Relaxed structures from a DFT study of the reaction SiH4* → SiH3* + H* on Si-terminated C54-TiSi2(111) precovered with 10.3 Cl per nm²

They can include metastable forms and reference structures, such as a clean host or a free molecule. Learned potentials proposed many of the starting structures, and made any amorphous part.

A slab (Cl14Si48Ti24), relaxed in rev-vdW-DF2 with the first 30 atoms held:
86
Lattice="11.8869 0 0 -3.2621 11.4608 0 0 0 25" pbc="T T F"
Si 0.07 2.651 6
Si 6.014 2.651 6
Si 2.945 6.471 6
Si 8.889 6.471 6
Si -0.123 10.292 6
Si 5.82 10.292 6
Si 3.042 1.896 6.934
Si 8.986 1.896 6.934
Si -0.026 5.716 6.934
Si 5.917 5.716 6.934
Si 2.849 9.536 6.934
Si 8.792 9.536 6.934
Ti 5.072 0.384 7.256
Ti 11.016 0.384 7.256
Ti 2.004 4.204 7.256
Ti 7.947 4.204 7.256
Ti -1.065 8.024 7.256
Ti 4.879 8.024 7.256
Ti -0.968 3.448 8.19
Ti 4.975 3.448 8.19
Ti 1.907 7.269 8.19
Ti 7.85 7.269 8.19
Ti -1.162 11.089 8.19
Ti 4.782 11.089 8.19
Si 1.062 1.936 8.512
Si 7.005 1.936 8.512
Si 3.937 5.757 8.512
Si 9.88 5.757 8.512
Si 0.868 9.577 8.512
Si 6.812 9.577 8.512
Si 9.956 1.203 9.41
Si 0.949 5.027 9.4
Si 6.881 5.003 9.448
Si -2.136 8.861 9.431
Si 3.969 1.205 9.459
Si 3.781 8.835 9.457
Si -0.198 7.272 9.64
Si 2.909 3.478 9.671
Si 8.889 3.457 9.715
Si 5.787 7.257 9.677
Si 2.695 11.137 9.685
Si 8.631 11.102 9.696
Si -0.03 2.663 10.56
Si -0.243 10.292 10.575
Si 2.858 6.481 10.664
Si 8.838 6.526 10.655
Si 5.746 10.337 10.71
Si 6.033 2.732 10.783
Ti -1.059 4.966 10.967
Ti 7.701 8.748 10.953
Ti 8.075 1.225 11.075
Ti 4.864 5.024 11.107
Ti 2.004 1.156 11.209
Ti 1.832 8.85 11.259
Ti 4.721 8.011 11.836
Ti 4.87 0.381 11.909
Ti 1.798 4.195 11.863
Si 0.74 6.502 11.891
Ti -1.232 8.01 11.918
Ti 10.9 0.379 11.964
Si 3.931 2.804 11.952
Ti 7.963 4.165 11.989
Si 6.824 6.39 11.973
Si -2.334 10.23 12.105
Si 3.715 10.524 12.06
Si 10.09 2.777 12.235
Si 0.448 2.391 13.13
Si 6.655 1.684 13.174
Si 0.285 9.609 13.249
Si 9.702 5.542 13.306
Cl 6.709 8.165 13.339
Cl 2.982 8.008 13.415
Cl 3.027 0.355 13.552
Si 8.876 0.772 13.626
Si 4.299 4.924 13.78
Cl 2.049 5.169 14.118
Cl 9.657 7.582 14.119
Cl 8.459 10.727 14.063
Cl 7.146 3.633 14.217
Cl 4.642 10.383 14.381
Cl 4.151 3.101 14.929
Cl -1.325 4.795 15.067
Cl 0.799 2.176 15.19
Cl 4.987 6.157 15.35
Cl 0.654 9.322 15.289
Cl 9.336 1.535 15.505
